Relaxed surfaces of Cu2FeSiS4 (Pmn21)

Miller indices refer to the conventional cell with roughly a = 7.4 Å, b = 6.4 Å, c = 6.1 Å. A slab's termination, or an adsorbate's site, needn't be the most stable one. Unless it was free, the lattice is the bulk crystal's, which may come from another functional.

A (010) slab (16 Cu, 8 Fe, 32 S and 8 Si atoms), relaxed in r2SCAN:
64
Lattice="9.5836 0 0 -1.8011 9.4122 0 0 0 24.6872" pbc="T T F"
S 2.988 0.538 6.96
S -0.032 3.036 6.961
S 6.88 5.244 6.96
S 3.859 7.742 6.961
Cu 8.317 1.349 7.655
Cu 5.454 3.717 7.654
Cu 2.625 6.055 7.655
Cu -0.239 8.423 7.654
S 6.121 1.607 7.986
Si 8.625 4.635 8.032
S 0.428 6.313 7.986
Si 2.932 9.342 8.032
Fe 1.807 2.184 8.115
Fe 5.698 6.89 8.115
S 3.335 4.033 8.278
S 7.226 8.739 8.278
Fe 6.687 2.292 10.14
S 8.181 4.097 10.08
Fe 0.995 6.999 10.14
S 2.488 8.803 10.08
S 1.312 1.585 10.298
Si 3.831 4.633 10.288
S 5.203 6.292 10.298
Si 7.723 9.339 10.288
Cu 3.362 1.143 11.228
Cu 0.494 3.519 11.229
Cu 7.254 5.849 11.228
Cu 4.385 8.225 11.229
S 7.712 0.506 11.289
S 4.74 2.962 11.29
S 2.019 5.212 11.289
S -0.953 7.668 11.29
S 2.92 0.506 13.398
S -0.052 2.962 13.398
S 6.811 5.212 13.398
S 3.839 7.668 13.398
Cu 8.154 1.143 13.459
Cu 5.285 3.519 13.459
Cu 2.462 5.849 13.459
Cu -0.407 8.225 13.459
S 6.104 1.585 14.39
Si 8.623 4.633 14.399
S 0.411 6.292 14.39
Si 2.931 9.339 14.399
Fe 1.895 2.292 14.547
Fe 5.787 6.999 14.547
S 3.389 4.097 14.607
S 7.28 8.803 14.607
S 8.126 4.033 16.41
S 2.434 8.739 16.41
Fe 6.599 2.184 16.572
Fe 0.907 6.89 16.572
S 1.329 1.607 16.701
Si 3.833 4.635 16.655
S 5.22 6.313 16.701
Si 7.724 9.342 16.655
Cu 3.525 1.349 17.033
Cu 0.662 3.717 17.033
Cu 7.417 6.055 17.033
Cu 4.553 8.423 17.033
S 7.78 0.538 17.727
S 4.76 3.036 17.726
S 2.088 5.244 17.727
S -0.932 7.742 17.726

A (010) slab with CO added as an adsorbate (1 C, 16 Cu, 8 Fe, 1 O, 32 S and 8 Si atoms), relaxed in r2SCAN with the first 32 atoms held:
66
Lattice="-1.8011 9.4122 0 -9.5836 0 0 0 0 24.6872" pbc="T T F"
S -6.595 0.538 5.71
S -9.615 3.036 5.711
S -2.704 5.244 5.71
S -5.724 7.742 5.711
Cu -1.266 1.349 6.405
Cu -4.13 3.717 6.404
Cu -6.959 6.055 6.405
Cu -9.822 8.423 6.404
S -3.463 1.607 6.736
S -9.155 6.313 6.736
Si -0.959 4.635 6.782
Si -6.651 9.342 6.782
Fe -7.776 2.184 6.865
Fe -3.885 6.89 6.865
S -6.249 4.033 7.028
S -2.358 8.739 7.028
S -1.403 4.097 8.83
S -7.095 8.803 8.83
Fe -2.896 2.292 8.89
Fe -8.589 6.999 8.89
S -8.272 1.585 9.048
Si -5.752 4.633 9.038
S -4.38 6.292 9.048
Si -1.861 9.339 9.038
S -1.872 0.506 10.039
Cu -6.221 1.143 9.978
S -4.844 2.962 10.04
Cu -9.09 3.519 9.979
S -7.564 5.212 10.039
Cu -2.33 5.849 9.978
S -10.536 7.668 10.04
Cu -5.199 8.225 9.979
S -6.663 0.501 12.142
S -9.642 2.961 12.143
Cu -1.437 1.143 12.207
Cu -4.295 3.524 12.206
S -2.762 5.211 12.161
Cu -7.117 5.858 12.201
S -5.742 7.675 12.155
Cu -9.995 8.223 12.212
S -3.483 1.591 13.139
S -9.164 6.292 13.137
Si -0.945 4.631 13.164
Si -6.656 9.345 13.155
Fe -7.693 2.292 13.27
S -6.203 4.095 13.337
Fe -3.8 6.992 13.308
S -2.311 8.803 13.354
S -1.417 4.037 15.177
S -7.164 8.768 15.17
Fe -2.982 2.226 15.31
Fe -8.684 6.928 15.307
S -8.317 1.652 15.409
Si -5.792 4.626 15.39
Si -1.879 9.351 15.4
S -4.392 6.3 15.455
Cu -6.136 1.374 15.756
Cu -2.188 6.049 15.769
Cu -5.048 8.404 15.782
S -7.552 5.228 16.426
S -1.835 0.541 16.459
S -4.854 3.029 16.457
Cu -9.131 3.532 16.506
S -10.539 7.746 16.465
C -9.667 3.217 18.231
O -9.963 3.023 19.308

A (010) slab with CO added as an adsorbate (1 C, 16 Cu, 8 Fe, 1 O, 32 S and 8 Si atoms, net moment 2 μB), relaxed in r2SCAN with the first 32 atoms held:
66
Lattice="-1.8011 9.4122 0 -9.5836 0 0 0 0 24.6872" pbc="T T F"
S -6.595 0.538 5.71
S -9.615 3.036 5.711
S -2.704 5.244 5.71
S -5.724 7.742 5.711
Cu -1.266 1.349 6.405
Cu -4.13 3.717 6.404
Cu -6.959 6.055 6.405
Cu -9.822 8.423 6.404
S -3.463 1.607 6.736
S -9.155 6.313 6.736
Si -0.959 4.635 6.782
Si -6.651 9.342 6.782
Fe -7.776 2.184 6.865
Fe -3.885 6.89 6.865
S -6.249 4.033 7.028
S -2.358 8.739 7.028
S -1.403 4.097 8.83
S -7.095 8.803 8.83
Fe -2.896 2.292 8.89
Fe -8.589 6.999 8.89
S -8.272 1.585 9.048
Si -5.752 4.633 9.038
S -4.38 6.292 9.048
Si -1.861 9.339 9.038
S -1.872 0.506 10.039
Cu -6.221 1.143 9.978
S -4.844 2.962 10.04
Cu -9.09 3.519 9.979
S -7.564 5.212 10.039
Cu -2.33 5.849 9.978
S -10.536 7.668 10.04
Cu -5.199 8.225 9.979
S -9.66 2.921 12.107
S -2.81 5.181 12.108
S -6.622 0.514 12.169
Cu -1.521 1.15 12.243
Cu -4.273 3.427 12.244
Cu -7.116 5.884 12.196
S -5.746 7.711 12.168
Cu -9.958 8.238 12.196
Si -0.978 4.614 13.056
S -9.191 6.27 13.096
Si -6.635 9.362 13.244
Fe -7.73 2.262 13.285
S -6.238 4.071 13.288
Fe -3.821 6.953 13.285
S -2.322 8.755 13.288
S -3.453 1.617 13.413
S -1.454 4.039 15.069
S -7.22 8.655 15.192
Si -5.814 4.549 15.339
Fe -8.741 6.816 15.295
Si -1.933 9.264 15.34
S -8.391 1.569 15.42
S -4.376 6.174 15.421
Fe -2.9 2.288 15.681
Cu -8.955 3.709 15.74
Cu -2.169 6.022 15.742
Cu -6.245 1.224 15.755
Cu -5.119 8.216 15.755
S -1.898 0.317 16.431
S -5.025 2.902 16.431
S -7.519 5.2 16.449
S -10.558 7.712 16.451
C -2.46 2.821 17.296
O -2.161 3.182 18.341

A (010) slab (16 Cu, 8 Fe, 32 S and 8 Si atoms), relaxed in HSE06+D4 with the first 32 atoms held:
64
Lattice="-1.8011 9.4122 0 -9.5836 0 0 0 0 24.6872" pbc="T T F"
S -6.595 0.538 5.71
S -9.615 3.036 5.711
S -2.704 5.244 5.71
S -5.724 7.742 5.711
Cu -1.266 1.349 6.405
Cu -4.13 3.717 6.404
Cu -6.959 6.055 6.405
Cu -9.822 8.423 6.404
S -3.463 1.607 6.736
S -9.155 6.313 6.736
Si -0.959 4.635 6.782
Si -6.651 9.342 6.782
Fe -7.776 2.184 6.865
Fe -3.885 6.89 6.865
S -6.249 4.033 7.028
S -2.358 8.739 7.028
S -1.403 4.097 8.83
S -7.095 8.803 8.83
Fe -2.896 2.292 8.89
Fe -8.589 6.999 8.89
S -8.272 1.585 9.048
Si -5.752 4.633 9.038
S -4.38 6.292 9.048
Si -1.861 9.339 9.038
S -1.872 0.506 10.039
Cu -6.221 1.143 9.978
S -4.844 2.962 10.04
Cu -9.09 3.519 9.979
S -7.564 5.212 10.039
Cu -2.33 5.849 9.978
S -10.536 7.668 10.04
Cu -5.199 8.225 9.979
S -6.648 0.485 12.146
S -9.66 2.974 12.145
S -2.756 5.191 12.146
S -5.768 7.68 12.145
Cu -1.434 1.137 12.217
Cu -4.303 3.513 12.217
Cu -7.126 5.843 12.217
Cu -9.996 8.219 12.217
S -3.497 1.565 13.126
Si -0.963 4.63 13.148
S -9.189 6.271 13.126
Si -6.655 9.336 13.148
Fe -7.701 2.277 13.28
Fe -3.81 6.983 13.28
S -6.196 4.095 13.375
S -2.305 8.802 13.375
S -1.448 4.044 15.142
S -7.141 8.75 15.142
Fe -2.979 2.19 15.31
Fe -8.671 6.896 15.31
S -8.28 1.576 15.44
Si -5.762 4.621 15.405
S -4.389 6.282 15.44
Si -1.871 9.327 15.405
Cu -6.084 1.336 15.824
Cu -8.93 3.689 15.824
Cu -2.193 6.042 15.824
Cu -5.039 8.395 15.824
S -1.794 0.531 16.481
S -4.833 3.044 16.48
S -7.486 5.237 16.481
S -10.525 7.75 16.48

A (010) slab with CO added as an adsorbate (1 C, 16 Cu, 8 Fe, 1 O, 32 S and 8 Si atoms), relaxed in HSE06+D4 with the first 32 atoms held:
66
Lattice="-1.8011 9.4122 0 -9.5836 0 0 0 0 24.6872" pbc="T T F"
S -6.595 0.538 5.71
S -9.615 3.036 5.711
S -2.704 5.244 5.71
S -5.724 7.742 5.711
Cu -1.266 1.349 6.405
Cu -4.13 3.717 6.404
Cu -6.959 6.055 6.405
Cu -9.822 8.423 6.404
S -3.463 1.607 6.736
S -9.155 6.313 6.736
Si -0.959 4.635 6.782
Si -6.651 9.342 6.782
Fe -7.776 2.184 6.865
Fe -3.885 6.89 6.865
S -6.249 4.033 7.028
S -2.358 8.739 7.028
S -1.403 4.097 8.83
S -7.095 8.803 8.83
Fe -2.896 2.292 8.89
Fe -8.589 6.999 8.89
S -8.272 1.585 9.048
Si -5.752 4.633 9.038
S -4.38 6.292 9.048
Si -1.861 9.339 9.038
S -1.872 0.506 10.039
Cu -6.221 1.143 9.978
S -4.844 2.962 10.04
Cu -9.09 3.519 9.979
S -7.564 5.212 10.039
Cu -2.33 5.849 9.978
S -10.536 7.668 10.04
Cu -5.199 8.225 9.979
S -6.653 0.485 12.142
S -9.664 2.968 12.137
Cu -1.441 1.135 12.217
Cu -4.297 3.515 12.215
S -2.749 5.192 12.158
Cu -7.12 5.851 12.211
S -5.764 7.683 12.152
Cu -10 8.216 12.219
S -3.502 1.565 13.127
S -9.182 6.27 13.122
Si -6.663 9.338 13.148
Si -0.947 4.625 13.152
Fe -7.705 2.288 13.256
Fe -3.811 6.979 13.291
S -6.196 4.098 13.359
S -2.309 8.803 13.375
S -1.403 4.048 15.149
S -7.156 8.774 15.148
Fe -2.974 2.232 15.296
Fe -8.68 6.918 15.299
S -8.331 1.63 15.403
Si -5.787 4.621 15.391
Si -1.878 9.344 15.4
S -4.404 6.281 15.452
Cu -6.145 1.362 15.797
Cu -2.197 6.04 15.805
Cu -5.053 8.391 15.823
S -7.525 5.222 16.439
S -1.813 0.539 16.466
S -4.852 3.043 16.465
Cu -9.111 3.536 16.465
S -10.54 7.761 16.475
C -9.704 3.206 18.212
O -10.023 3.011 19.272

A (010) slab with H added as an adsorbate (16 Cu, 8 Fe, 1 H, 32 S and 8 Si atoms, net moment 1 μB), relaxed in r2SCAN with the first 32 atoms held:
65
Lattice="-1.8011 9.4122 0 -9.5836 0 0 0 0 24.6872" pbc="T T F"
S -6.595 0.538 5.71
S -9.615 3.036 5.711
S -2.704 5.244 5.71
S -5.724 7.742 5.711
Cu -1.266 1.349 6.405
Cu -4.13 3.717 6.404
Cu -6.959 6.055 6.405
Cu -9.822 8.423 6.404
S -3.463 1.607 6.736
S -9.155 6.313 6.736
Si -0.959 4.635 6.782
Si -6.651 9.342 6.782
Fe -7.776 2.184 6.865
Fe -3.885 6.89 6.865
S -6.249 4.033 7.028
S -2.358 8.739 7.028
S -1.403 4.097 8.83
S -7.095 8.803 8.83
Fe -2.896 2.292 8.89
Fe -8.589 6.999 8.89
S -8.272 1.585 9.048
Si -5.752 4.633 9.038
S -4.38 6.292 9.048
Si -1.861 9.339 9.038
S -1.872 0.506 10.039
Cu -6.221 1.143 9.978
S -4.844 2.962 10.04
Cu -9.09 3.519 9.979
S -7.564 5.212 10.039
Cu -2.33 5.849 9.978
S -10.536 7.668 10.04
Cu -5.199 8.225 9.979
S -6.675 0.493 12.134
S -5.755 7.655 12.133
Cu -1.433 1.162 12.2
S -9.638 2.98 12.154
Cu -4.28 3.518 12.2
S -2.755 5.213 12.155
Cu -7.161 5.861 12.223
Cu -9.972 8.187 12.223
S -3.492 1.571 13.124
Si -6.667 9.322 13.133
Si -0.947 4.65 13.182
Fe -7.696 2.275 13.284
S -6.201 4.08 13.316
S -9.159 6.307 13.273
Fe -3.812 6.989 13.284
S -2.318 8.795 13.316
S -7.174 8.709 15.136
S -1.481 4.004 15.172
Fe -3.01 2.158 15.304
S -8.273 1.576 15.433
Si -5.759 4.599 15.358
S -4.391 6.289 15.432
Si -1.896 9.328 15.359
Fe -8.68 6.891 15.545
Cu -6.075 1.314 15.76
Cu -8.947 3.679 15.783
Cu -2.199 6.022 15.783
Cu -5.061 8.398 15.758
S -1.831 0.512 16.449
S -4.848 3.006 16.452
S -7.49 5.157 16.488
S -10.607 7.733 16.49
H -8.362 7.276 16.959

A (010) slab with H added as an adsorbate (16 Cu, 8 Fe, 1 H, 32 S and 8 Si atoms, net moment 1 μB), relaxed in r2SCAN with the first 32 atoms held:
65
Lattice="-1.8011 9.4122 0 -9.5836 0 0 0 0 24.6872" pbc="T T F"
S -6.595 0.538 5.71
S -9.615 3.036 5.711
S -2.704 5.244 5.71
S -5.724 7.742 5.711
Cu -1.266 1.349 6.405
Cu -4.13 3.717 6.404
Cu -6.959 6.055 6.405
Cu -9.822 8.423 6.404
S -3.463 1.607 6.736
S -9.155 6.313 6.736
Si -0.959 4.635 6.782
Si -6.651 9.342 6.782
Fe -7.776 2.184 6.865
Fe -3.885 6.89 6.865
S -6.249 4.033 7.028
S -2.358 8.739 7.028
S -1.403 4.097 8.83
S -7.095 8.803 8.83
Fe -2.896 2.292 8.89
Fe -8.589 6.999 8.89
S -8.272 1.585 9.048
Si -5.752 4.633 9.038
S -4.38 6.292 9.048
Si -1.861 9.339 9.038
S -1.872 0.506 10.039
Cu -6.221 1.143 9.978
S -4.844 2.962 10.04
Cu -9.09 3.519 9.979
S -7.564 5.212 10.039
Cu -2.33 5.849 9.978
S -10.536 7.668 10.04
Cu -5.199 8.225 9.979
S -6.671 0.513 12.142
S -2.785 5.223 12.145
S -5.754 7.637 12.142
Cu -1.363 1.131 12.184
S -9.627 2.979 12.157
Cu -4.294 3.514 12.222
Cu -7.117 5.797 12.233
Cu -9.987 8.219 12.213
S -3.431 1.544 13.046
S -9.175 6.282 13.145
Si -6.658 9.314 13.12
Si -0.982 4.639 13.162
Fe -7.687 2.298 13.319
Fe -3.803 7.005 13.315
S -6.169 4.08 13.435
S -2.296 8.802 13.367
H -4.664 1.823 14.835
S -7.208 8.754 15.14
Fe -3.208 2.244 15.216
S -1.537 4.046 15.151
Fe -8.769 6.933 15.333
Si -1.919 9.403 15.418
S -8.248 1.624 15.472
Si -5.798 4.701 15.494
S -4.413 6.379 15.474
Cu -5.952 1.451 15.82
Cu -8.985 3.712 15.771
Cu -2.202 6.084 15.773
Cu -5.081 8.494 15.783
S -1.879 0.651 16.423
S -7.599 5.286 16.484
S -10.595 7.792 16.497
S -4.859 3.209 16.705

A (010) slab with H added as an adsorbate (16 Cu, 8 Fe, 1 H, 32 S and 8 Si atoms, net moment 0.9 μB), relaxed in r2SCAN with the first 32 atoms held:
65
Lattice="-1.8011 9.4122 0 -9.5836 0 0 0 0 24.6872" pbc="T T F"
S -6.595 0.538 5.71
S -9.615 3.036 5.711
S -2.704 5.244 5.71
S -5.724 7.742 5.711
Cu -1.266 1.349 6.405
Cu -4.13 3.717 6.404
Cu -6.959 6.055 6.405
Cu -9.822 8.423 6.404
S -3.463 1.607 6.736
S -9.155 6.313 6.736
Si -0.959 4.635 6.782
Si -6.651 9.342 6.782
Fe -7.776 2.184 6.865
Fe -3.885 6.89 6.865
S -6.249 4.033 7.028
S -2.358 8.739 7.028
S -1.403 4.097 8.83
S -7.095 8.803 8.83
Fe -2.896 2.292 8.89
Fe -8.589 6.999 8.89
S -8.272 1.585 9.048
Si -5.752 4.633 9.038
S -4.38 6.292 9.048
Si -1.861 9.339 9.038
S -1.872 0.506 10.039
Cu -6.221 1.143 9.978
S -4.844 2.962 10.04
Cu -9.09 3.519 9.979
S -7.564 5.212 10.039
Cu -2.33 5.849 9.978
S -10.536 7.668 10.04
Cu -5.199 8.225 9.979
S -9.636 2.969 12.146
S -2.78 5.208 12.14
S -6.668 0.515 12.151
Cu -1.44 1.165 12.198
Cu -4.305 3.512 12.216
Cu -7.117 5.842 12.214
S -5.747 7.665 12.153
Cu -9.981 8.227 12.2
S -3.482 1.582 13.144
Si -0.964 4.647 13.14
S -9.169 6.3 13.137
Si -6.651 9.346 13.146
Fe -7.686 2.309 13.292
Fe -3.816 6.968 13.306
S -2.32 8.793 13.338
S -6.192 4.1 13.384
S -1.435 4.049 15.146
S -7.185 8.744 15.157
Fe -2.989 2.289 15.28
Fe -8.676 6.863 15.324
Si -11.346 9.315 15.325
Si -5.738 4.589 15.447
S -8.265 1.626 15.462
S -4.329 6.255 15.475
Cu -6.077 1.352 15.796
Cu -8.909 3.766 15.76
Cu -2.119 6.066 15.77
Cu -5.113 8.278 15.783
S -1.913 0.534 16.255
S -4.831 3.004 16.53
S -7.479 5.253 16.508
S -10.513 7.763 16.504
H -1.462 0.49 17.541

A (010) slab with H added as an adsorbate (16 Cu, 8 Fe, 1 H, 32 S and 8 Si atoms, net moment 1 μB), relaxed in HSE06+D4 with the first 32 atoms held:
65
Lattice="-1.8011 9.4122 0 -9.5836 0 0 0 0 24.6872" pbc="T T F"
S -6.595 0.538 5.71
S -9.615 3.036 5.711
S -2.704 5.244 5.71
S -5.724 7.742 5.711
Cu -1.266 1.349 6.405
Cu -4.13 3.717 6.404
Cu -6.959 6.055 6.405
Cu -9.822 8.423 6.404
S -3.463 1.607 6.736
S -9.155 6.313 6.736
Si -0.959 4.635 6.782
Si -6.651 9.342 6.782
Fe -7.776 2.184 6.865
Fe -3.885 6.89 6.865
S -6.249 4.033 7.028
S -2.358 8.739 7.028
S -1.403 4.097 8.83
S -7.095 8.803 8.83
Fe -2.896 2.292 8.89
Fe -8.589 6.999 8.89
S -8.272 1.585 9.048
Si -5.752 4.633 9.038
S -4.38 6.292 9.048
Si -1.861 9.339 9.038
S -1.872 0.506 10.039
Cu -6.221 1.143 9.978
S -4.844 2.962 10.04
Cu -9.09 3.519 9.979
S -7.564 5.212 10.039
Cu -2.33 5.849 9.978
S -10.536 7.668 10.04
Cu -5.199 8.225 9.979
S -6.662 0.471 12.131
S -5.778 7.663 12.13
Cu -1.437 1.157 12.21
S -9.659 2.991 12.152
Cu -4.284 3.512 12.21
S -2.74 5.194 12.152
Cu -7.169 5.854 12.231
Cu -9.978 8.177 12.231
S -3.512 1.546 13.111
Si -6.672 9.316 13.128
Si -0.952 4.643 13.176
Fe -7.704 2.263 13.264
S -6.199 4.084 13.336
S -9.178 6.285 13.257
Fe -3.822 6.977 13.264
S -2.316 8.797 13.336
S -7.164 8.722 15.116
S -1.466 4.022 15.153
Fe -2.997 2.171 15.29
S -8.288 1.553 15.423
Si -5.763 4.595 15.359
S -4.41 6.27 15.423
Si -1.897 9.322 15.36
Fe -8.677 6.891 15.502
Cu -6.087 1.309 15.798
Cu -8.948 3.657 15.821
Cu -2.22 6.018 15.82
Cu -5.064 8.386 15.798
S -1.81 0.512 16.456
S -4.849 3.025 16.456
S -7.476 5.164 16.487
S -10.599 7.747 16.488
H -8.36 7.275 16.924
